Relaxed structures: amorphous SiO2/HfO2 with an oxide layer of 50% Al and 50% Tb

Each slab has the added oxide between SiO2 below and HfO2 above. Learned potentials melted, quenched and relaxed it. DFT then relaxed only its middle, for up to 12 steps.

A slab (Al4Hf24O108Si24Tb4), relaxed in r2SCAN:
164
Lattice="10.5 0 0 0 10.5 0 0 0 29" pbc="T T F"
O 4.413 2.258 5.309
O 3.94 5.146 5.359
O 2.058 3.404 5.498
O 4.41 7.723 5.613
O 5.436 10.142 5.7
O 2.868 0.084 5.769
Si 3.628 3.621 5.843
O 1.858 6.798 5.768
O 9.622 7.086 5.817
O 0.536 1.276 6.006
O 7.02 7.79 5.975
Si 4.308 0.776 6.057
Si 3.434 6.524 6.095
O 0.703 9.109 6.187
O 10.113 3.799 6.338
Si 5.616 8.594 6.264
Si 0.883 2.815 6.427
O 7.891 5.193 6.447
Si 0.564 7.515 6.445
Si 1.424 10.497 6.506
Si 8.194 6.815 6.568
Si 8.693 3.921 7.112
O 8.135 2.381 7.159
O 3.928 3.719 7.432
O 4.317 1.161 7.649
O 3.536 6.479 7.705
O 1.507 2.741 7.943
O 5.439 8.671 7.881
O 0.491 7.145 8.041
O 1.609 0.13 8.128
O 8.406 7.182 8.149
O 6.822 0.281 8.177
Si 7.302 1.797 8.443
Si 4.563 2.6 8.386
O 6.127 2.892 8.484
O 8.848 4.271 8.672
Si 1.221 1.483 8.93
Si 6.03 9.64 9.031
Si 9.74 7.282 9.087
O 10.174 1.482 9.237
Si 3.918 6.333 9.262
O 5.471 5.813 9.449
O 4.105 2.535 9.906
O 4.797 10.43 9.888
O 7.814 1.789 9.971
O 6.987 8.852 10.022
O 3.02 5.289 10.14
O 3.781 7.773 10.058
O 9.822 8.58 10.128
Si 8.973 4.563 10.233
O 9.686 6.034 10.204
O 2.127 1.15 10.261
Si 3.764 1.068 10.499
Si 9.302 1.774 10.556
O 7.458 4.422 10.77
Si 6.163 5.353 10.862
O 9.71 3.301 11.014
O 9.449 0.452 11.459
O 6.855 6.646 11.538
Si 6.815 8.23 11.514
Si 9.537 9.324 11.582
Si 3.397 5.099 11.747
Si 3.87 8.013 11.678
O 5.013 4.699 11.795
O 5.347 8.66 11.984
O 3.987 1.135 12.097
O 3.383 6.635 12.348
O 8.134 8.783 12.28
O 2.998 9.207 12.337
O 2.477 4.126 12.573
O 0.078 9.121 12.805
Si 3.561 10.49 13.169
O 10.461 1.621 13.822
Al 0.551 10.47 13.85
O 2.249 0.514 13.954
Tb 1.83 2.824 14.168
O 5.45 7.306 14.169
O 4.834 10.381 14.169
O 7.722 1.63 14.795
O 8.047 6.211 14.88
Tb 9.349 7.869 15.049
Al 5.263 8.81 14.959
Hf 6.2 5.928 15.309
Tb 5.704 1.786 15.385
O 10.24 10.112 15.376
O 3.638 2.922 15.512
Hf 9.403 1.581 15.624
O 0.959 7.622 15.722
O 6.776 9.031 15.818
O 0.47 3.129 15.897
O 6.305 3.932 15.905
O 3.75 8.666 15.876
O 3.873 5.882 15.953
Al 2.619 7.159 16.175
Hf 3.682 4.174 17.035
O 5.868 0.712 17.291
O 8.833 2.843 17.285
O 1.822 5.457 17.336
O 6.265 6.117 17.333
O 8.938 8.134 17.255
O 8.92 0.29 17.42
O 2.345 0.094 17.522
Tb 0.439 9.281 17.496
Al 3.651 9.351 17.526
O 9.085 5.311 17.626
Hf 0.255 4.04 17.691
Hf 7.25 9.453 17.7
Hf 7.28 4.199 17.805
O 2.548 7.983 17.885
O 2.352 3.089 18.099
O 5.177 3.385 18.189
O 5.155 8.736 18.274
Hf 1.965 1.382 19.049
Hf 8.979 1.534 19.033
Hf 9.034 6.833 18.971
Hf 5.64 1.607 19.083
O 0.172 2.623 19.102
Hf 1.896 6.526 19.108
Hf 5.668 6.919 19.082
O 0.281 7.807 19.14
O 7.395 8.039 19.232
O 7.359 2.777 19.295
O 3.863 5.834 19.411
O 0.304 0.169 19.462
O 7.256 0.235 19.502
O 3.857 0.622 19.544
O 7.253 5.481 19.538
O 0.316 5.305 19.55
O 2.061 1.424 21.182
O 5.563 1.422 21.18
O 9.063 1.422 21.18
O 2.062 6.675 21.19
O 5.561 6.673 21.184
O 9.066 6.672 21.188
O 2.064 4.149 21.382
O 5.563 4.148 21.381
O 9.066 4.147 21.38
O 2.064 9.397 21.379
O 5.564 9.396 21.377
O 9.068 9.395 21.38
Hf 0.315 0.012 21.666
Hf 3.814 0.012 21.665
Hf 7.317 0.01 21.664
Hf 0.314 5.263 21.674
Hf 3.813 5.263 21.673
Hf 7.315 5.261 21.671
Hf 2.063 2.675 22.768
Hf 5.563 2.673 22.766
Hf 9.064 2.673 22.766
Hf 2.064 7.928 22.772
Hf 5.565 7.926 22.769
Hf 9.066 7.925 22.77
O 0.311 1.379 23.139
O 3.816 1.381 23.136
O 7.314 1.381 23.134
O 0.312 6.63 23.148
O 3.819 6.632 23.145
O 7.312 6.633 23.139
O 0.314 3.82 23.196
O 3.813 3.821 23.196
O 7.314 3.821 23.194
O 0.316 9.072 23.195
O 3.813 9.074 23.192
O 7.316 9.073 23.191

A slab (Al4Hf24O108Si24Tb4), relaxed in r2SCAN:
164
Lattice="10.5 0 0 0 10.5 0 0 0 29" pbc="T T F"
O 0.461 9.756 5.249
O 0.655 1.933 5.355
O 9.621 7.134 5.444
O 3.019 0.403 5.682
O 9.746 4.379 5.749
Si 1.363 0.512 5.859
Si 9.87 8.713 5.943
O 8.379 9.39 5.933
Si 10.28 2.947 6.34
Si 9.252 5.818 6.392
O 5.738 10.232 6.362
Si 4.124 10.233 6.74
O 7.651 5.815 6.798
O 3.642 8.702 6.8
O 8.962 2.128 6.878
O 4.944 6.432 6.876
Si 7.14 9.61 6.99
O 2.16 6.698 7.339
O 0.056 8.493 7.396
O 1.25 0.537 7.475
Si 3.674 7.267 7.511
Si 6.43 6.566 7.59
O 0.745 3.134 7.655
O 10.139 5.967 7.749
O 6.796 8.162 7.653
Si 0.728 7.141 7.991
O 7.773 0.113 8.103
O 4.055 0.388 8.233
Si 8.644 1.46 8.329
Si 0.999 1.764 8.512
O 10.073 1.261 9.095
O 6.143 5.999 9.112
O 3.961 7.389 9.106
O 7.82 2.326 9.423
O 2.208 1.784 9.547
O 0.909 7.55 9.545
Si 3.258 0.527 9.662
Si 5.039 6.66 10.074
O 2.446 9.678 10.082
Si 1.372 8.612 10.674
O 4.218 0.99 10.883
O 4.28 5.532 10.897
Si 8.318 2.253 10.987
O 9.676 3.184 11.061
O 5.754 7.581 11.165
O 8.713 0.708 11.354
O 8.204 8.55 11.43
O 0.167 9.416 11.405
O 0.917 5.101 11.568
O 2.017 7.64 11.824
Si 9.168 9.787 11.927
O 7.273 2.823 12.013
O 4.227 3.389 12.124
Si 6.772 8.314 12.148
Si 10.32 4.065 12.214
Si 4.005 1.819 12.261
Si 4.278 4.954 12.39
O 6.149 9.767 12.429
Si 1.654 6.212 12.498
O 2.524 1.592 12.845
O 9.191 5.013 13.001
O 3.002 5.593 13.133
O 5.2 1.446 13.329
O 0.522 3.132 13.341
O 5.522 5.247 13.391
O 6.929 7.617 13.644
O 9.002 9.779 13.555
O 3.803 9.835 13.733
Si 5.301 10.342 13.668
O 0.691 6.463 13.761
Tb 6.762 3.358 13.998
Si 1.674 2.247 14.084
Si 9.828 5.767 14.333
O 1.013 0.972 14.886
Tb 2.148 9.489 15.001
O 6.197 10.094 15.03
O 2.597 3.094 15.072
Hf 5.819 6.425 15.093
O 9.212 7.081 15.093
Hf 8.119 8.824 15.086
O 4.274 7.822 15.309
O 9.903 4.602 15.408
O 8.026 2.49 15.631
O 7.154 5.081 15.616
O 5.37 2.82 15.724
O 4.085 5.336 16.089
O 1.584 7.471 16.122
Al 3.848 3.539 16.202
O 9.779 9.225 16.197
Al 3.207 6.852 16.347
Tb 9.757 1.098 16.378
O 6.737 7.88 16.352
Al 6.588 1.901 16.66
Al 10.394 7.582 16.703
O 3.258 10.077 16.734
Hf 5.153 9.278 16.764
Hf 8.614 4.365 16.922
O 7.784 0.502 17.226
O 5.412 0.78 17.483
O 10.018 2.955 17.485
O 9.767 6.027 17.468
O 3.895 7.622 17.774
O 3.368 3 17.88
O 7.049 2.99 18.074
O 0.106 0.631 18.51
O 0.169 8.016 18.466
Tb 3.44 0.811 18.629
O 7.048 5.809 18.599
O 5.867 9.218 18.726
Hf 7.021 0.511 19.098
Hf 10.383 2.614 19.399
O 1.204 4.383 19.375
Hf 10.392 5.98 19.354
O 9.08 4.323 19.481
Hf 7.004 7.653 19.456
O 8.355 9.435 19.54
Hf 3.306 7.952 19.617
Hf 10.44 9.531 19.627
O 2.214 9.601 19.601
Hf 3.08 3.737 19.716
Hf 6.866 4.134 19.669
O 4.934 4.391 19.854
O 5.295 1.335 20.035
O 1.903 1.976 20.02
O 8.64 1.637 20.068
O 1.824 6.75 20.065
O 8.807 6.919 20.166
O 5.183 7.149 20.154
O 3.479 2.983 21.689
O 6.981 2.984 21.689
O 10.482 2.981 21.691
O 3.483 8.233 21.687
O 6.985 8.234 21.686
O 10.485 8.234 21.685
O 3.482 0.456 21.882
O 6.984 0.458 21.883
O 10.482 0.454 21.885
O 3.483 5.706 21.884
O 6.98 5.706 21.884
O 10.479 5.706 21.886
Hf 1.731 1.57 22.173
Hf 5.233 1.57 22.171
Hf 8.733 1.571 22.174
Hf 1.731 6.82 22.169
Hf 5.232 6.821 22.17
Hf 8.729 6.82 22.171
Hf 3.481 4.233 23.273
Hf 6.979 4.234 23.273
Hf 10.48 4.234 23.275
Hf 3.482 9.484 23.271
Hf 6.983 9.484 23.271
Hf 10.482 9.481 23.272
O 1.732 2.938 23.646
O 5.231 2.937 23.643
O 8.733 2.939 23.646
O 1.731 8.188 23.64
O 5.234 8.19 23.641
O 8.732 8.189 23.642
O 1.732 0.129 23.699
O 5.231 0.13 23.695
O 8.731 0.13 23.7
O 1.731 5.379 23.697
O 5.231 5.38 23.698
O 8.728 5.379 23.699

A slab (Al4Hf24O108Si24Tb4), relaxed in r2SCAN:
164
Lattice="10.5 0 0 0 10.5 0 0 0 29" pbc="T T F"
O 3.448 8.718 5.26
O 0.634 7.739 5.415
O 6.03 9.548 5.39
O 8.596 8.468 5.749
O 4.009 0.845 5.857
O 7.993 0.663 6.022
Si 2.166 7.961 5.986
Si 4.506 9.771 5.972
O 9.42 3.087 6.14
O 9.349 5.873 6.232
O 2.666 6.396 6.212
Si 7.485 9.611 6.163
O 3.148 3.468 6.324
Si 9.773 7.464 6.305
O 10.472 0.589 6.406
Si 9.185 1.55 6.7
Si 3.411 1.947 6.919
Si 9.834 4.478 6.945
Si 2.521 4.906 6.92
O 0.948 4.583 7.094
O 1.863 9.152 7.101
Si 1.078 0.036 7.462
O 2.069 1.305 7.577
O 4.611 9.432 7.569
O 7.209 9.273 7.726
O 10.144 7.732 7.881
O 4.399 2.02 8.217
O 8.902 1.745 8.3
O 3.348 5.159 8.278
O 9.188 4.302 8.434
Si 5.838 8.989 8.524
O 0.243 10.16 8.802
O 5.655 7.423 8.912
Si 10.348 8.655 9.196
Si 8.863 3.003 9.312
Si 3.948 1.834 9.817
Si 3.255 4.849 9.857
O 5.9 9.801 9.875
O 9.055 8.964 10.127
O 3.32 3.289 10.203
O 7.531 3.252 10.188
O 1.045 8.082 10.174
O 2.976 0.638 10.255
O 10.101 2.682 10.297
O 1.82 5.446 10.307
Si 4.967 7.186 10.422
O 4.498 5.638 10.552
O 3.801 8.236 10.646
O 5.304 1.63 10.747
Si 6.1 0.295 11.094
Si 1.146 6.66 11.109
O 7.696 0.463 11.269
O 10.13 6.38 11.438
Si 8.919 9.932 11.44
Tb 2.448 9.534 11.612
Si 7.46 3.824 11.741
O 7.714 5.4 11.693
Si 9.97 2.212 11.819
O 5.938 7.469 11.793
O 10.088 0.524 11.865
Al 8.655 6.723 12.197
O 2.007 7.058 12.388
O 8.663 2.911 12.481
O 6.109 3.592 12.548
O 5.673 10.024 12.475
O 0.757 2.805 12.565
O 8.802 8.743 12.563
Si 5.505 8.479 12.989
O 3.244 3.489 13.094
O 2.423 0.847 13.194
Si 2.113 2.444 13.324
Al 4.821 4.069 13.563
O 4.023 8.646 13.685
O 1.109 9.111 13.725
O 8.731 6.716 13.946
O 4.528 5.585 14.423
O 6.32 8.129 14.417
Tb 2.604 6.912 14.465
Hf 9.795 8.496 14.511
Hf 1.486 0.151 14.895
O 1.533 2.32 14.939
O 5.078 3.085 15.06
Al 7.446 6.848 15.126
O 9.978 10.381 15.373
O 5.921 0.569 15.609
O 2.242 5.057 15.634
Hf 4.796 9.406 15.656
O 7.224 5.212 15.784
O 0.485 7.541 15.76
Si 5.989 2.115 15.948
O 3.065 10.243 15.929
O 7.602 2.567 15.987
O 8.444 7.93 16.149
O 3.88 7.645 16.289
Hf 1.115 3.696 16.354
Si 8.004 4.042 16.533
Tb 4.287 4.717 16.536
O 9.608 4.33 16.581
O 5.46 2.618 17.441
Tb 9.421 0.47 17.509
O 0.23 2.2 17.624
Hf 9.894 7.71 17.595
O 5.536 9.242 17.634
O 5.8 6.122 17.679
O 0.544 9.427 17.677
O 2.468 3.394 17.768
O 0.547 5.899 17.849
O 7.865 3.981 18.25
Hf 4.415 7.535 18.175
Al 9.671 4.82 18.43
O 3.397 5.767 18.467
O 8.496 9.069 18.523
O 7.656 1.023 18.671
O 8.701 6.282 18.723
O 2.682 0.752 19.07
Hf 1.497 2.295 19.194
Hf 6.347 2.396 19.218
Hf 6.764 9.677 19.201
Hf 6.836 5.86 19.292
O 2.857 8.062 19.341
Hf 1.744 6.234 19.387
Hf 1.575 9.662 19.354
O 0.281 4.234 19.736
O 0.186 0.71 19.807
O 5.707 4.26 19.841
O 5.861 7.71 19.769
O 0.355 7.765 19.756
O 5.465 0.733 19.852
O 1.515 2.508 21.441
O 6.765 2.498 21.442
O 1.518 5.997 21.436
O 6.767 6.001 21.439
O 1.517 9.5 21.44
O 6.768 9.494 21.441
O 4.24 2.498 21.635
O 9.488 2.503 21.632
O 4.242 5.998 21.632
O 9.491 6 21.629
O 4.242 9.497 21.632
O 9.493 9.503 21.634
Hf 5.356 0.747 21.925
Hf 0.106 0.754 21.925
Hf 5.357 4.249 21.924
Hf 0.108 4.252 21.922
Hf 0.108 7.749 21.92
Hf 5.36 7.747 21.925
Hf 2.771 2.499 23.023
Hf 8.022 2.5 23.025
Hf 2.772 5.997 23.02
Hf 8.025 5.998 23.022
Hf 2.773 9.496 23.023
Hf 8.023 9.498 23.024
O 3.919 0.746 23.448
O 6.729 0.749 23.395
O 1.479 0.755 23.394
O 3.922 4.248 23.448
O 1.48 4.255 23.398
O 6.731 4.252 23.395
O 9.172 4.25 23.448
O 1.481 7.749 23.392
O 3.921 7.747 23.449
O 6.732 7.75 23.398
O 9.173 7.748 23.445
O 9.169 0.751 23.45

A slab (Al4Hf24O108Si24Tb4), relaxed in r2SCAN:
164
Lattice="10.5 0 0 0 10.5 0 0 0 29" pbc="T T F"
O 6.463 9.793 5.312
O 0.962 0.732 5.366
O 8.982 10.395 5.373
O 3.79 0.089 5.594
O 9.45 2.54 5.614
O 8.366 7.775 5.55
O 7.145 3.904 5.693
O 9.337 5.275 5.923
Si 7.912 9.303 5.891
Si 9.97 1.032 5.973
O 4.889 5.607 5.996
O 4.597 8.189 6.04
Si 2.286 0.317 6.23
O 4.737 3.018 6.236
Si 5.062 9.721 6.15
Si 8.681 3.822 6.261
Si 5.747 4.28 6.428
Si 9.066 6.73 6.605
Si 4.341 6.861 6.901
O 0.046 7.358 6.935
O 1.889 9.407 6.941
O 2.49 1.681 7.103
O 2.732 6.909 7.246
Si 3.699 2.698 7.426
Si 1.471 7.931 7.499
O 7.829 9.237 7.525
O 9.979 0.842 7.589
O 5.452 10.163 7.689
O 8.748 3.639 7.881
O 8.011 6.479 7.865
O 3.157 4.156 7.966
O 6.177 4.528 7.979
O 5.326 6.929 8.211
O 4.516 2.015 8.645
O 0.675 4.201 8.605
Si 6.609 5.971 8.585
Si 6.807 9.943 8.579
O 7.725 0.712 9.063
Si 9.353 0.913 9.077
O 1.303 8.216 9.098
Si 9.692 3.809 9.181
Si 2.119 4.082 9.276
O 9.739 2.301 9.807
O 10.159 10.276 9.875
O 6.392 9.185 10.016
O 2.61 2.752 10.111
Si 4.099 2.066 10.156
O 9.305 4.928 10.219
O 6.771 5.822 10.166
Si 0.539 9 10.306
O 3.866 0.534 10.547
O 1.951 5.026 10.632
O 5.39 2.728 10.832
O 10.086 8.016 11.09
O 1.686 9.57 11.394
Si 5.877 8.907 11.571
O 4.237 8.878 11.739
Si 3.209 10.114 11.673
Si 6.666 5.896 11.757
Tb 10.124 6.079 11.787
O 7.92 2.72 12.043
Si 6.341 3.01 12.108
O 6.151 7.374 12.078
Si 1.835 4.327 12.16
O 0.344 3.659 12.392
O 5.927 4.603 12.402
O 8.072 5.777 12.604
O 3.068 3.55 12.733
O 6.491 9.909 12.681
O 1.682 5.787 12.935
O 3.026 0.499 13.008
Al 9.381 2.768 13.078
O 5.714 2.032 13.236
O 0.53 8.225 13.923
Al 6.311 0.555 13.972
O 9.87 1.248 13.955
Tb 1.148 10.386 13.985
Si 8.27 5.328 14.227
Tb 3.712 2.277 14.27
O 8.726 3.813 14.342
Hf 2.029 7.088 14.391
O 9.527 6.291 14.497
O 3.146 8.645 14.725
O 4.92 0.407 15.129
O 6.982 5.783 15.074
O 7.353 1.192 15.288
O 1.982 1.581 15.472
O 5.179 3.458 15.54
O 3.216 5.71 15.639
O 8.021 8.996 15.554
Hf 9.723 7.913 15.658
Hf 9.18 0.635 15.908
Hf 5.257 5.345 15.913
O 0.115 9.738 15.912
O 1.087 6.82 16.218
Hf 4.237 9.384 16.259
O 5.248 7.632 16.796
Tb 5.943 1.792 16.896
Si 2.138 5.777 16.94
O 10.149 1.785 17.177
Hf 1.661 2.291 17.275
O 1.583 4.318 17.27
O 8.839 7.39 17.426
Hf 7.137 8.698 17.407
O 3.013 10.221 17.473
O 5.782 10.163 17.48
O 3.777 2.651 17.721
O 5.353 5.086 17.815
O 8.515 10.31 17.805
O 2.961 6.621 18.098
Al 4.992 6.627 18.716
O 6.582 2.913 18.919
O 6.675 7.334 18.932
O 1.338 1.226 19.02
O 0.305 6.537 19.127
Hf 9.977 0.155 19.168
Hf 4.669 3.469 19.302
Hf 8.814 6.895 19.377
O 1.204 9.247 19.462
Hf 2.928 10.481 19.451
Hf 1.903 7.416 19.696
Al 8.079 3.283 19.825
O 8.729 4.925 19.844
O 9.118 1.824 19.943
O 3.773 8.586 19.869
O 4.066 1.636 20.03
O 4.285 5.367 19.983
O 9.202 8.815 19.961
O 2.61 3.45 21.632
O 7.863 3.462 21.612
O 2.612 6.948 21.625
O 7.865 6.96 21.609
O 2.61 10.46 21.626
O 7.862 10.466 21.611
O 5.135 3.46 21.815
O 10.388 3.46 21.824
O 5.136 6.958 21.805
O 10.391 6.962 21.816
O 5.133 10.462 21.809
O 10.387 10.462 21.821
Hf 4.015 1.71 22.111
Hf 9.272 1.712 22.103
Hf 4.018 5.208 22.11
Hf 9.273 5.212 22.099
Hf 4.02 8.708 22.103
Hf 9.275 8.712 22.101
Hf 1.353 3.457 23.216
Hf 6.607 3.462 23.197
Hf 1.355 6.957 23.21
Hf 6.606 6.961 23.192
Hf 1.355 10.458 23.212
Hf 6.603 10.463 23.194
O 0.203 1.709 23.64
O 2.646 1.702 23.59
O 5.455 1.712 23.631
O 7.894 1.716 23.569
O 0.202 5.212 23.637
O 2.645 5.207 23.585
O 5.455 5.215 23.631
O 7.895 5.216 23.564
O 0.204 8.71 23.638
O 2.647 8.703 23.573
O 5.455 8.712 23.624
O 7.894 8.712 23.561

A slab (Al4Hf24O108Si24Tb4), relaxed in r2SCAN:
164
Lattice="10.5 0 0 0 10.5 0 0 0 29" pbc="T T F"
O 3.967 4.629 5.193
O 3.258 1.998 5.428
O 1.226 3.705 5.484
O 4.621 7.228 5.526
Si 2.859 3.557 5.788
O 6.643 5.344 5.856
Si 5.016 5.669 5.94
O 9.304 4.615 6.236
O 6.356 9.007 6.191
O 3.869 9.921 6.245
O 9.648 1.973 6.257
O 8.404 7.239 6.294
O 8.76 9.915 6.418
Si 10.417 3.417 6.467
Si 4.815 8.59 6.46
Si 8.084 5.656 6.621
Si 3.644 0.997 6.675
Si 7.81 8.662 6.822
Si 8.967 0.831 7.205
O 5.014 1.647 7.264
O 2.965 3.715 7.399
O 4.716 5.544 7.518
O 2.458 1.23 7.817
O 7.546 1.38 7.763
O 0.539 3.223 7.986
O 4.599 8.04 7.989
O 8.011 5.58 8.249
O 2.336 6.853 8.173
Si 6.07 1.26 8.411
Si 2.073 2.758 8.352
Si 3.93 6.607 8.416
O 9.85 0.458 8.5
O 7.625 8.585 8.456
O 5.637 10.237 8.779
O 10.43 6.488 8.973
O 0.984 8.976 9.065
Si 1.249 7.348 9.293
Si 8.987 5.92 9.534
Si 7.191 9.549 9.642
O 5.637 2.19 9.692
Si 10.362 10.07 9.694
O 2.128 2.751 9.944
O 4.252 6.089 9.889
O 8.784 9.848 10.302
O 8.982 4.608 10.429
O 8.494 7.121 10.611
O 0.85 0.434 10.658
O 1.743 6.983 10.823
O 6.433 9.337 11.008
Si 1.758 1.694 11.126
Si 4.849 2.264 11.113
Si 4.756 5.315 11.216
O 4.265 3.747 11.314
O 6.337 5.256 11.291
O 3.415 1.266 11.479
Al 7.831 4.5 11.769
O 5.824 1.633 12.193
O 8.264 2.849 12.24
Si 8.497 7.197 12.233
O 0.962 2.382 12.31
O 3.869 6.149 12.321
Si 2.287 6.498 12.288
Si 6.257 9.129 12.596
O 4.682 9.177 12.83
O 1.553 5.135 12.857
O 8.63 5.712 12.853
O 7.131 7.798 12.902
O 9.784 7.982 12.867
Al 3.745 0.155 12.954
Al 9.875 2.495 12.965
Al 7.385 1.506 13.087
O 1.834 7.645 13.367
O 6.895 10.27 13.61
O 2.175 10.426 13.626
O 9.121 1.117 13.717
O 6.675 4.643 13.945
O 10.009 3.844 14.134
Si 0.364 7.712 14.052
Si 0.923 4.728 14.3
O 4.347 0.846 14.479
O 6.784 2.103 14.7
O 0.214 6.207 14.789
Si 6.157 3.601 15.017
Tb 8.55 5.318 15.112
O 10.396 8.627 15.302
Hf 2.669 0.092 15.513
O 1.664 4.012 15.521
Tb 9.576 0.134 15.564
Hf 6.013 0.324 15.56
O 4.697 3.483 15.66
O 0.944 1.069 15.966
O 2.291 8.746 16.109
O 7.533 9.585 16.248
O 7.14 4.064 16.259
O 4.646 9.79 16.402
O 3.016 1.345 17.347
O 6.12 1.5 17.34
Tb 0.891 2.958 17.277
O 9.443 4.268 17.3
O 9.377 6.926 17.301
Hf 0.813 8.069 17.296
O 9.133 1.633 17.413
Hf 4.372 2.901 17.523
O 2.222 6.595 17.484
O 6.184 7.201 17.575
Tb 3.951 8.102 17.591
Hf 7.92 8.304 17.778
Hf 7.782 3.176 17.932
O 9.818 9.472 17.859
O 2.871 3.943 18.179
O 5.72 4.078 18.407
O 1.948 9.225 18.547
Hf 9.587 5.627 18.994
Hf 2.682 0.416 19.128
Hf 9.411 0.519 19.055
Hf 6.157 5.859 19.128
O 4.475 9.721 19.105
O 7.606 9.794 19.107
Hf 5.968 0.493 19.168
O 0.636 4.399 19.249
Hf 2.287 5.572 19.156
O 0.791 1.397 19.387
O 7.898 4.586 19.363
O 4.245 6.62 19.493
O 0.655 7.01 19.495
O 4.35 1.814 19.571
O 7.759 1.81 19.598
O 7.861 7.093 19.568
O 2.536 0.59 21.232
O 6.033 0.592 21.23
O 9.532 0.59 21.227
O 2.536 5.84 21.23
O 6.029 5.841 21.232
O 9.534 5.839 21.227
O 2.537 3.117 21.423
O 6.031 3.118 21.424
O 9.536 3.115 21.422
O 2.537 8.367 21.423
O 6.032 8.369 21.422
O 9.534 8.367 21.422
Hf 0.786 2.001 21.71
Hf 4.284 2 21.714
Hf 7.783 2.002 21.712
Hf 0.784 7.253 21.709
Hf 4.285 7.25 21.713
Hf 7.783 7.253 21.712
Hf 2.536 4.587 22.814
Hf 6.033 4.586 22.816
Hf 9.536 4.587 22.811
Hf 2.537 9.836 22.814
Hf 6.035 9.838 22.814
Hf 9.535 9.84 22.812
O 0.78 0.633 23.184
O 4.288 0.631 23.19
O 7.786 0.631 23.187
O 0.787 3.439 23.238
O 4.282 3.437 23.245
O 7.784 3.437 23.238
O 0.781 5.881 23.181
O 4.284 5.88 23.188
O 7.786 5.878 23.182
O 0.787 8.691 23.235
O 4.285 8.688 23.241
O 7.783 8.689 23.238

A slab (Al4Hf24O108Si24Tb4), relaxed in r2SCAN:
164
Lattice="10.5 0 0 0 10.5 0 0 0 29" pbc="T T F"
O 2.502 4.258 5.13
O 5.231 5.897 5.352
O 10.445 3.09 5.548
Si 3.899 4.96 5.779
O 7.493 2.953 5.974
O 7.966 6.501 6.009
Si 1.437 3.488 6.143
O 4.702 3.563 6.107
Si 9.06 3.06 6.489
Si 6.396 6.218 6.496
O 0.376 6.528 6.521
O 2.119 2.193 6.807
O 3.147 6.063 6.752
Si 6.14 3.351 6.856
Si 9.309 6.097 6.892
O 9.16 4.525 7.133
O 6.425 4.864 7.433
Si 1.668 5.991 7.442
O 5.918 7.503 7.352
O 9.197 1.808 7.522
O 1.319 4.409 7.503
O 5.834 2.175 7.926
O 5.696 10.062 8.09
O 3.481 0.656 8.172
O 9.209 6.753 8.34
Si 2.323 1.757 8.359
Si 6.169 8.598 8.511
Si 5.029 0.92 8.59
O 7.749 8.847 8.703
O 0.892 1.212 8.881
O 1.892 6.64 8.922
Si 9.854 1.72 9.004
O 2.955 2.876 9.354
Si 8.703 7.767 9.435
O 9.108 0.603 9.908
O 9.878 3.078 9.911
O 5.511 8.1 9.934
O 9.983 8.588 9.921
O 5.095 0.867 10.198
Si 2.196 6.93 10.515
O 7.861 7.155 10.686
O 3.392 5.867 10.805
Si 9.83 9.942 10.759
Si 2.926 3.031 10.96
O 0.899 10.234 11.091
O 2.795 8.345 11.167
O 1.549 3.819 11.321
Si 6.363 7.463 11.256
Si 10.49 3.366 11.397
O 0.881 6.641 11.374
Tb 4.432 9.852 11.514
O 2.716 1.524 11.642
O 4.266 3.667 11.596
O 5.788 6.016 11.737
Si 4.359 5.274 11.927
Si 1.311 0.869 12.139
O 0.11 1.935 12.241
O 9.519 4.307 12.237
O 9.219 9.623 12.203
O 6.138 8.664 12.301
Tb 0.852 8.1 12.893
O 1.596 0.034 13.498
O 3.904 5.393 13.475
O 4.333 0.507 13.722
O 6.92 1.378 13.806
Si 9.453 4.694 13.822
O 9.553 6.364 13.798
Tb 8.365 10.175 14.059
O 1.802 6.818 14.33
Si 5.52 1.242 14.56
O 0.216 3.939 14.558
O 8.101 4.314 14.582
Al 2.835 0.406 14.656
Si 3.076 5.987 14.73
O 10.059 8.71 14.723
Si 9.198 7.393 15.009
O 7.661 8.082 15.007
O 9.374 1.312 15.235
O 5.078 2.716 15.168
O 2.428 1.896 15.515
O 4.083 7.058 15.477
O 3.04 9.59 15.734
Tb 7.614 2.633 15.826
O 2.886 4.754 15.838
O 5.934 0.457 15.926
Hf 0.344 2.489 15.898
Al 3.621 3.146 16.046
Si 3.912 8.381 16.349
O 9.182 6.628 16.414
Al 7.075 7.932 16.63
O 5.454 8.646 16.842
O 9.457 3.438 16.967
O 1.347 3.18 17.655
O 7.004 6.529 17.723
O 0.328 0.799 17.757
O 7.522 1.262 17.762
O 4.116 3.419 17.788
Hf 8.998 5.22 17.83
O 3.131 8.359 17.783
O 7.805 9.124 17.824
O 7.225 3.928 17.891
Hf 5.94 0.009 17.955
O 3.926 0.572 18.044
O 0.467 5.779 18.116
O 3.981 6.027 18.072
O 0.314 8.887 18.167
Hf 2.259 4.923 18.251
Hf 2.05 10.155 18.28
Hf 5.644 5.061 18.498
Al 9.436 10.129 18.525
Hf 0.418 2.341 19.336
Hf 7.573 2.423 19.405
Hf 3.94 2.166 19.471
O 8.99 6.484 19.491
Hf 0.366 7.408 19.5
Hf 3.883 7.539 19.533
Hf 7.391 7.773 19.525
O 9.23 1.131 19.613
O 5.795 1.282 19.596
O 2.093 1.176 19.673
O 5.666 9.039 19.666
O 9.27 3.738 19.756
O 2.183 6.447 19.772
O 2.296 3.741 19.907
O 5.724 6.484 19.916
O 5.63 3.735 19.969
O 2.267 9.024 19.962
O 9.11 9.004 19.979
O 0.442 2.606 21.574
O 3.939 2.606 21.575
O 7.441 2.609 21.574
O 0.443 7.857 21.576
O 3.94 7.857 21.577
O 7.444 7.858 21.576
O 0.447 5.134 21.771
O 3.946 5.133 21.771
O 7.447 5.135 21.768
O 0.446 10.382 21.77
O 3.945 10.382 21.771
O 7.446 10.383 21.768
Hf 2.196 4.018 22.06
Hf 5.696 4.019 22.058
Hf 9.196 4.02 22.058
Hf 2.195 9.269 22.062
Hf 5.695 9.27 22.06
Hf 9.195 9.27 22.061
Hf 0.446 1.355 23.158
Hf 3.946 1.355 23.159
Hf 7.446 1.356 23.157
Hf 0.448 6.605 23.161
Hf 3.948 6.603 23.161
Hf 7.447 6.604 23.16
O 2.192 2.648 23.533
O 5.693 2.649 23.529
O 9.193 2.649 23.53
O 2.193 7.898 23.536
O 5.693 7.899 23.532
O 9.195 7.899 23.534
O 2.196 0.207 23.585
O 5.697 0.208 23.584
O 9.195 0.208 23.584
O 2.198 5.456 23.586
O 5.698 5.458 23.584
O 9.197 5.458 23.584
